Relaxed crystal structures

SrLa2Al2TiO9 (I4/mmm), relaxed in HSE06:
{"group": "I4/mmm", "cell": {"a": 5.394, "c": 22.962}, "sites": [["Sr", "4c", 0, 0.5, 0], ["La", "8g", 0, 0.5, 0.1679], ["Ti", "4e", 0, 0, 0.084], ["Al", "4e", 0, 0, 0.2515], ["Al", "4e", 0, 0, 0.4178], ["O", "2a", 0, 0, 0], ["O", "2b", 0, 0, 0.5], ["O", "4e", 0, 0, 0.1693], ["O", "4e", 0, 0, 0.3325], ["O", "16m", 0.2518, 0.2518, 0.0874], ["O", "8f", 0.25, 0.25, 0.25]]}

SrLa2Al2SiO9 (I4/mmm), relaxed in HSE06:
{"group": "I4/mmm", "cell": {"a": 5.297, "c": 22.451}, "sites": [["Sr", "4c", 0, 0.5, 0], ["La", "8g", 0, 0.5, 0.1655], ["Si", "4e", 0, 0, 0.0817], ["Al", "4e", 0, 0, 0.2505], ["Al", "4e", 0, 0, 0.4194], ["O", "2a", 0, 0, 0], ["O", "2b", 0, 0, 0.5], ["O", "4e", 0, 0, 0.1641], ["O", "4e", 0, 0, 0.3354], ["O", "16m", 0.2393, 0.2393, 0.0851], ["O", "8f", 0.25, 0.25, 0.25]]}

SrLa2MnAl2O9 (I4/mmm), relaxed in HSE06:
{"group": "I4/mmm", "cell": {"a": 5.356, "c": 22.654}, "sites": [["Sr", "4c", 0, 0.5, 0], ["La", "8g", 0, 0.5, 0.1663], ["Mn", "4e", 0, 0, 0.0832], ["Al", "4e", 0, 0, 0.2516], ["Al", "4e", 0, 0, 0.4187], ["O", "2a", 0, 0, 0], ["O", "2b", 0, 0, 0.5], ["O", "4e", 0, 0, 0.1665], ["O", "4e", 0, 0, 0.3341], ["O", "16m", 0.2476, 0.2476, 0.0867], ["O", "8f", 0.25, 0.25, 0.25]]}

La4BeAl2SiO12 (I4/mmm), relaxed in HSE06:
{"group": "I4/mmm", "cell": {"a": 5.317, "c": 14.776}, "sites": [["La", "8g", 0, 0.5, 0.1225], ["Si", "2a", 0, 0, 0], ["Be", "2b", 0, 0, 0.5], ["Al", "4e", 0, 0, 0.2527], ["O", "8h", 0.2368, 0.2368, 0], ["O", "8f", 0.25, 0.25, 0.25], ["O", "4e", 0, 0, 0.1218], ["O", "4e", 0, 0, 0.3816]]}

La2AlTaO4N2 (I4/mmm), relaxed in HSE06:
{"group": "I4/mmm", "cell": {"a": 5.473, "c": 8.057}, "sites": [["La", "4d", 0, 0.5, 0.25], ["Ta", "2a", 0, 0, 0], ["Al", "2b", 0, 0, 0.5], ["N", "4e", 0, 0, 0.2503], ["O", "8h", 0.2567, 0.2567, 0]]}

SrLa2Al2VO9 (I4/mmm), relaxed in HSE06:
{"group": "I4/mmm", "cell": {"a": 5.371, "c": 22.778}, "sites": [["Sr", "4c", 0, 0.5, 0], ["La", "8g", 0, 0.5, 0.1673], ["V", "4e", 0, 0, 0.0813], ["Al", "4e", 0, 0, 0.251], ["Al", "4e", 0, 0, 0.4183], ["O", "2a", 0, 0, 0], ["O", "2b", 0, 0, 0.5], ["O", "4e", 0, 0, 0.1679], ["O", "4e", 0, 0, 0.3334], ["O", "16m", 0.2499, 0.2499, 0.0863], ["O", "8f", 0.25, 0.25, 0.25]]}

SrLa2Al2CrO9 (I4/mmm), relaxed in HSE06:
{"group": "I4/mmm", "cell": {"a": 5.336, "c": 22.951}, "sites": [["Sr", "4c", 0, 0.5, 0], ["La", "8g", 0, 0.5, 0.1675], ["Cr", "4e", 0, 0, 0.0833], ["Al", "4e", 0, 0, 0.2511], ["Al", "4e", 0, 0, 0.4185], ["O", "2a", 0, 0, 0], ["O", "2b", 0, 0, 0.5], ["O", "4e", 0, 0, 0.1682], ["O", "4e", 0, 0, 0.3334], ["O", "16m", 0.2482, 0.2482, 0.0869], ["O", "8f", 0.25, 0.25, 0.25]]}

La6NiAl4SiO18 (I4/mmm), relaxed in HSE06:
{"group": "I4/mmm", "cell": {"a": 5.346, "c": 22.727}, "sites": [["La", "8g", 0, 0.5, 0.0833], ["La", "4d", 0, 0.5, 0.25], ["Si", "2a", 0, 0, 0], ["Ni", "2b", 0, 0, 0.5], ["Al", "4e", 0, 0, 0.1674], ["Al", "4e", 0, 0, 0.333], ["O", "8h", 0.2316, 0.2316, 0], ["O", "16m", 0.2484, 0.2484, 0.1669], ["O", "4e", 0, 0, 0.0814], ["O", "4e", 0, 0, 0.2505], ["O", "4e", 0, 0, 0.4137]]}

La3AcAl4O12 (I4/mmm), relaxed in HSE06:
{"group": "I4/mmm", "cell": {"a": 5.368, "c": 15.178}, "sites": [["Ac", "2a", 0, 0, 0], ["La", "2b", 0, 0, 0.5], ["La", "4e", 0, 0, 0.2516], ["Al", "8g", 0, 0.5, 0.1261], ["O", "4c", 0, 0.5, 0], ["O", "4d", 0, 0.5, 0.25], ["O", "16m", 0.252, 0.252, 0.1262]]}

La3AcAl4O12 (Cmmm), relaxed in HSE06:
{"group": "Cmmm", "cell": {"a": 7.59, "b": 7.619, "c": 15.175}, "sites": [["Ac", "4i", 0, 0.2509, 0], ["La", "8n", 0, 0.2508, 0.252], ["La", "4j", 0, 0.2496, 0.5], ["Al", "8o", 0.2509, 0, 0.1285], ["Al", "8o", 0.2494, 0, 0.3761], ["O", "4g", 0.2353, 0, 0], ["O", "8o", 0.2739, 0, 0.2523], ["O", "4h", 0.2228, 0, 0.5], ["O", "4k", 0, 0, 0.1378], ["O", "4l", 0, 0.5, 0.1192], ["O", "4k", 0, 0, 0.3631], ["O", "4l", 0, 0.5, 0.3889], ["O", "8m", 0.25, 0.25, 0.1288], ["O", "8m", 0.25, 0.25, 0.3762]]}

La3AcAl4O12 (R-3c), relaxed in HSE06:
{"group": "R-3c", "cell": {"a": 10.751, "c": 13.14}, "sites": [["Ac", "6a", 0, 0, 0.25], ["La", "18e", 0.5008, 0, 0.25], ["Al", "6b", 0, 0, 0], ["Al", "18d", 0.5, 0, 0], ["O", "18e", 0.2625, 0, 0.25], ["O", "18e", 0.7593, 0, 0.25], ["O", "36f", 0.262, 0.4991, 0.249]]}

SrLa2MnAl2O9 (I4/mmm), relaxed in HSE06:
{"group": "I4/mmm", "cell": {"a": 5.337, "c": 22.796}, "sites": [["Mn", "4c", 0, 0.5, 0], ["Al", "8g", 0, 0.5, 0.1676], ["Sr", "4e", 0, 0, 0.0858], ["La", "4e", 0, 0, 0.4128], ["La", "4e", 0, 0, 0.2493], ["O", "8h", 0.256, 0.256, 0], ["O", "8g", 0, 0.5, 0.0818], ["O", "16m", 0.2532, 0.2532, 0.1672], ["O", "4d", 0, 0.5, 0.25]]}

SrLa2MnAl2O9 (P4/nmm), relaxed in HSE06:
{"group": "P4/nmm", "origin": 2, "cell": {"a": 5.351, "c": 11.341}, "sites": [["Sr", "2a", 0.75, 0.25, 0], ["La", "4f", 0.75, 0.25, 0.3328], ["Mn", "2c", 0.25, 0.25, 0.1644], ["Al", "2c", 0.25, 0.25, 0.5022], ["Al", "2c", 0.25, 0.25, 0.8348], ["O", "2c", 0.25, 0.25, 0.0007], ["O", "2c", 0.25, 0.25, 0.3331], ["O", "2c", 0.25, 0.25, 0.6676], ["O", "8j", 0.4985, 0.4985, 0.1728], ["O", "4e", 0, 0, 0.5]]}
